Relaxed surfaces of ZrTe (P-6m2)

Miller indices refer to the conventional cell with roughly a = 3.8 Å, c = 3.9 Å. A slab's termination, or an adsorbate's site, needn't be the most stable one. Unless it was free, the lattice is the bulk crystal's, which may come from another functional.

A (11-20) slab (4 Te and 4 Zr atoms), relaxed in RPBE:
8
Lattice="3.9108 0 0 0 6.6232 0 0 0 20.7359" pbc="T T F"
Te 1.955 4.364 7.138
Zr 0 6.311 8.083
Te 1.955 1.293 9.416
Zr 0 3.491 9.385
Te 1.955 4.605 11.32
Zr 0 0.179 11.351
Zr 0 2.999 12.653
Te 1.955 1.052 13.598

A (11-20) slab with N added as an adsorbate (1 N, 8 Te and 8 Zr atoms), relaxed in RPBE with the first 8 atoms held:
17
Lattice="3.9108 6.6232 0 -3.9108 6.6232 0 0 0 20.7359" pbc="T T F"
Te -1.955 4.364 5.888
Te 1.955 4.364 5.888
Zr 0 6.311 6.833
Zr 0 12.934 6.833
Zr 0 3.491 8.135
Zr 0 10.114 8.135
Te -1.955 7.917 8.166
Te 1.955 7.917 8.166
N 0 2.371 9.987
Te -2.028 4.695 10.14
Te 2.028 4.695 10.14
Zr 0 6.855 10.131
Zr 0 0.28 10.216
Zr 0 9.616 11.483
Zr 0 3.156 11.685
Te -1.932 7.697 12.528
Te 1.932 7.697 12.528
